Relaxed crystal structures

Mg3Sb2As4 (R-3m), relaxed in r2SCAN+rVV10:
{"group": "R-3m", "cell": {"a": 4.1, "c": 46.813}, "sites": [["Mg", "3a", 0, 0, 0], ["Mg", "6c", 0, 0, 0.3868], ["Sb", "6c", 0, 0, 0.1926], ["As", "6c", 0, 0, 0.2997], ["As", "6c", 0, 0, 0.4457]]}

Mg3Sb2As4 (C2/m), relaxed in r2SCAN+rVV10:
{"group": "C2/m", "cell": {"a": 7.679, "b": 4.233, "c": 14.923, "beta": 116.92}, "sites": [["Mg", "2a", 0, 0, 0], ["Mg", "4i", 0.6242, 0, 0.4227], ["Sb", "4i", 0.8803, 0, 0.2223], ["As", "4i", 0.3853, 0, 0.1055], ["As", "4i", 0.2521, 0, 0.3726]]}

MgZn2Sb2As4 (C2/m), relaxed in r2SCAN+rVV10:
{"group": "C2/m", "cell": {"a": 7.381, "b": 4.06, "c": 15.026, "beta": 116.98}, "sites": [["Mg", "2a", 0, 0, 0], ["Zn", "4i", 0.6697, 0, 0.4332], ["Sb", "4i", 0.8951, 0, 0.2295], ["As", "4i", 0.3992, 0, 0.1114], ["As", "4i", 0.2862, 0, 0.3807]]}

Mg3Sb2As4 (P-3m1), relaxed in r2SCAN+rVV10:
{"group": "P-3m1", "cell": {"a": 4.159, "c": 112.291}, "sites": [["Mg", "2c", 0, 0, 0.0303], ["Mg", "2c", 0, 0, 0.0908], ["Mg", "2c", 0, 0, 0.1513], ["Mg", "2c", 0, 0, 0.2121], ["Mg", "2d", "2/3", "1/3", 0.0521], ["Mg", "2d", "2/3", "1/3", 0.1125], ["Mg", "2d", "2/3", "1/3", 0.173], ["Mg", "2d", "2/3", "1/3", 0.2338], ["Mg", "2d", "1/3", "2/3", 0.0084], ["Mg", "2d", "1/3", "2/3", 0.0689], ["Mg", "2d", "1/3", "2/3", 0.1294], ["Mg", "2d", "1/3", "2/3", 0.19], ["As", "2d", "1/3", "2/3", 0.0442], ["As", "2d", "1/3", "2/3", 0.1046], ["As", "2d", "1/3", "2/3", 0.165], ["As", "2d", "1/3", "2/3", 0.2254], ["As", "2d", "2/3", "1/3", 0.0163], ["As", "2d", "2/3", "1/3", 0.0767], ["As", "2d", "2/3", "1/3", 0.1371], ["As", "2d", "2/3", "1/3", 0.1975], ["As", "2d", "2/3", "1/3", 0.2581], ["As", "2c", 0, 0, 0.2893], ["As", "2d", "1/3", "2/3", 0.3207], ["As", "2d", "2/3", "1/3", 0.3522], ["As", "2c", 0, 0, 0.3837], ["As", "2d", "1/3", "2/3", 0.4152], ["As", "2d", "2/3", "1/3", 0.4466], ["As", "2c", 0, 0, 0.4778], ["Sb", "2d", "1/3", "2/3", 0.2698], ["Sb", "2d", "2/3", "1/3", 0.3013], ["Sb", "2c", 0, 0, 0.3327], ["Sb", "2d", "1/3", "2/3", 0.3642], ["Sb", "2d", "2/3", "1/3", 0.3957], ["Sb", "2c", 0, 0, 0.4271], ["Sb", "2d", "1/3", "2/3", 0.4585], ["Sb", "2d", "2/3", "1/3", 0.4897]]}

Mg3Sb2As4 (Cm), relaxed in r2SCAN+rVV10:
{"group": "Cm", "cell": {"a": 7.528, "b": 4.141, "c": 107.095, "beta": 88.2}, "sites": [["Mg", "2a", 0.3302, 0, 0.0075], ["Mg", "2a", 0.3057, 0, 0.0707], ["Mg", "2a", 0.3011, 0, 0.1335], ["Mg", "2a", 0.2965, 0, 0.1964], ["Mg", "2a", 0.2919, 0, 0.2592], ["Mg", "2a", 0.2873, 0, 0.322], ["Mg", "2a", 0.2828, 0, 0.3849], ["Mg", "2a", 0.2782, 0, 0.4477], ["Mg", "2a", 0.9782, 0, 0.0258], ["Mg", "2a", 0.9744, 0, 0.0885], ["Mg", "2a", 0.9699, 0, 0.1513], ["Mg", "2a", 0.9653, 0, 0.2142], ["Mg", "2a", 0.9607, 0, 0.277], ["Mg", "2a", 0.9561, 0, 0.3399], ["Mg", "2a", 0.9516, 0, 0.4027], ["Mg", "2a", 0.9442, 0, 0.4655], ["Mg", "2a", 0.6436, 0, 0.0482], ["Mg", "2a", 0.6382, 0, 0.111], ["Mg", "2a", 0.6337, 0, 0.1739], ["Mg", "2a", 0.6291, 0, 0.2367], ["Mg", "2a", 0.6245, 0, 0.2995], ["Mg", "2a", 0.6199, 0, 0.3624], ["Mg", "2a", 0.6151, 0, 0.4252], ["Mg", "2a", 0.5946, 0, 0.4879], ["As", "2a", 0.0068, 0, 0.0003], ["As", "2a", 0.9823, 0, 0.0628], ["As", "2a", 0.9777, 0, 0.1256], ["As", "2a", 0.9731, 0, 0.1884], ["As", "2a", 0.9685, 0, 0.2513], ["As", "2a", 0.9639, 0, 0.3141], ["As", "2a", 0.9594, 0, 0.377], ["As", "2a", 0.9551, 0, 0.4398], ["As", "2a", 0.8806, 0, 0.5017], ["As", "2a", 0.301, 0, 0.0335], ["As", "2a", 0.2978, 0, 0.0963], ["As", "2a", 0.2932, 0, 0.1592], ["As", "2a", 0.2886, 0, 0.222], ["As", "2a", 0.2841, 0, 0.2849], ["As", "2a", 0.2795, 0, 0.3477], ["As", "2a", 0.2749, 0, 0.4105], ["As", "2a", 0.2689, 0, 0.4734], ["Sb", "2a", 0.2817, 0, 0.5167], ["Sb", "2a", 0.922, 0, 0.5472], ["Sb", "2a", 0.557, 0, 0.5781], ["Sb", "2a", 0.1915, 0, 0.6091], ["Sb", "2a", 0.8258, 0, 0.6401], ["Sb", "2a", 0.4601, 0, 0.6711], ["Sb", "2a", 0.0945, 0, 0.7021], ["Sb", "2a", 0.7289, 0, 0.7331], ["Sb", "2a", 0.3632, 0, 0.7641], ["Sb", "2a", 0.9974, 0, 0.7951], ["Sb", "2a", 0.6315, 0, 0.8261], ["Sb", "2a", 0.2653, 0, 0.857], ["Sb", "2a", 0.8984, 0, 0.888], ["Sb", "2a", 0.5306, 0, 0.919], ["Sb", "2a", 0.1609, 0, 0.95], ["Sb", "2a", 0.7789, 0, 0.981], ["As", "2a", 0.5527, 0, 0.5329], ["As", "2a", 0.1884, 0, 0.5638], ["As", "2a", 0.8225, 0, 0.5948], ["As", "2a", 0.4566, 0, 0.6258], ["As", "2a", 1.0909, 0, 0.6568], ["As", "2a", 0.7252, 0, 0.6878], ["As", "2a", 0.3595, 0, 0.7188], ["As", "2a", 0.9938, 0, 0.7498], ["As", "2a", 0.6281, 0, 0.7808], ["As", "2a", 0.2624, 0, 0.8118], ["As", "2a", 0.8964, 0, 0.8428], ["As", "2a", 0.5299, 0, 0.8738], ["As", "2a", 0.1629, 0, 0.9048], ["As", "2a", 0.7946, 0, 0.9359], ["As", "2a", 0.4229, 0, 0.9672]]}

Mg3Sb2As4 (I4122), relaxed in r2SCAN+rVV10:
{"group": "I4_122", "cell": {"a": 8.14, "c": 14.237}, "sites": [["Mg", "4a", 0, 0, 0], ["Mg", "8c", 0, 0, 0.3348], ["Sb", "8f", 0.052, 0.25, 0.125], ["As", "16g", 0.2571, 0.0493, 0.2123]]}

Mg3Sb2As4 (C2/c), relaxed in r2SCAN+rVV10:
{"group": "C2/c", "cell": {"a": 13.395, "b": 6.209, "c": 12.718, "beta": 107.17}, "sites": [["Mg", "4e", 0, 0.8056, 0.25], ["Mg", "8f", 0.833, 0.3057, 0.3503], ["Sb", "8f", 0.6565, 0.8729, 0.4799], ["As", "8f", 0.4956, 0.4159, 0.5865], ["As", "8f", 0.3331, 0.9295, 0.6953]]}

Mg3Sb2As4 (C2/m), relaxed in r2SCAN+rVV10:
{"group": "C2/m", "cell": {"a": 15.699, "b": 4.176, "c": 7.011, "beta": 108.8}, "sites": [["Mg", "2a", 0, 0, 0], ["Mg", "4i", 0.6204, 0, 0.5042], ["Sb", "4i", 0.6963, 0, 0.0878], ["As", "4i", 0.1924, 0, 0.3382], ["As", "4i", 0.4524, 0, 0.2084]]}

Mg3Sb2As4 (C2/m), relaxed in r2SCAN+rVV10:
{"group": "C2/m", "cell": {"a": 7.867, "b": 4.362, "c": 28.121, "beta": 108.02}, "sites": [["Mg", "4i", 0.8458, 0, 0.1313], ["Mg", "4i", 0.5155, 0, 0.212], ["Mg", "4i", 0.1746, 0, 0.4582], ["Sb", "4i", 0.2076, 0, 0.0296], ["Sb", "4i", 0.1591, 0, 0.3133], ["As", "4i", 0.4961, 0, 0.1124], ["As", "4i", 0.8668, 0, 0.2315], ["As", "4i", 0.5746, 0, 0.3642], ["As", "4i", 0.8294, 0, 0.4428]]}

Mg4Sb3As5 (Cm), relaxed in r2SCAN+rVV10:
{"group": "Cm", "cell": {"a": 7.604, "b": 4.101, "c": 18.265, "beta": 81.3}, "sites": [["Mg", "2a", 0.8185, 0, 0.0531], ["Mg", "2a", 0.1832, 0, 0.9475], ["Mg", "2a", 0.4303, 0, 0.186], ["Mg", "2a", 0.5742, 0, 0.8149], ["As", "2a", 0.1271, 0, 0.0997], ["As", "2a", 0.8747, 0, 0.9003], ["As", "2a", 0.6914, 0, 0.2662], ["As", "2a", 0.3144, 0, 0.7343], ["As", "2a", 0.3207, 0, 0.4515], ["Sb", "2a", 0.0762, 0, 0.3574], ["Sb", "2a", 0.9246, 0, 0.6428], ["Sb", "2a", 0.6709, 0, 0.5382]]}

Ca3Sb2As4 (C2/m), relaxed in r2SCAN+rVV10:
{"group": "C2/m", "cell": {"a": 16.214, "b": 4.072, "c": 7.838, "beta": 117.53}, "sites": [["Ca", "2a", 0, 0, 0], ["Ca", "4i", 0.1139, 0, 0.6755], ["Sb", "4i", 0.3081, 0, 0.6811], ["As", "4i", 0.2073, 0, 0.1055], ["As", "4i", 0.4656, 0, 0.6682]]}

Mg3Sb2As4 (C2/m), relaxed in r2SCAN+rVV10:
{"group": "C2/m", "cell": {"a": 20.513, "b": 3.987, "c": 7.187, "beta": 124.81}, "sites": [["Mg", "2a", 0, 0, 0], ["Mg", "4i", 0.1483, 0, 0.5801], ["Sb", "4i", 0.3219, 0, 0.8736], ["As", "4i", 0.0968, 0, 0.8412], ["As", "4i", 0.4017, 0, 0.694]]}

Mg3Sb2As4 (R-3m), relaxed in r2SCAN+rVV10:
{"group": "R-3m", "cell": {"a": 4.159, "c": 170.3}, "sites": [["Mg", "6c", 0, 0, 0.02], ["Mg", "6c", 0, 0, 0.06], ["Mg", "6c", 0, 0, 0.2878], ["Mg", "6c", 0, 0, 0.3278], ["Mg", "6c", 0, 0, 0.3676], ["Mg", "6c", 0, 0, 0.4076], ["Sb", "6c", 0, 0, 0.0979], ["Sb", "6c", 0, 0, 0.1598], ["Sb", "6c", 0, 0, 0.1941], ["Sb", "6c", 0, 0, 0.4519], ["As", "6c", 0, 0, 0.1314], ["As", "6c", 0, 0, 0.2226], ["As", "6c", 0, 0, 0.2645], ["As", "6c", 0, 0, 0.3043], ["As", "6c", 0, 0, 0.344], ["As", "6c", 0, 0, 0.3838], ["As", "6c", 0, 0, 0.4235], ["As", "6c", 0, 0, 0.4853]]}
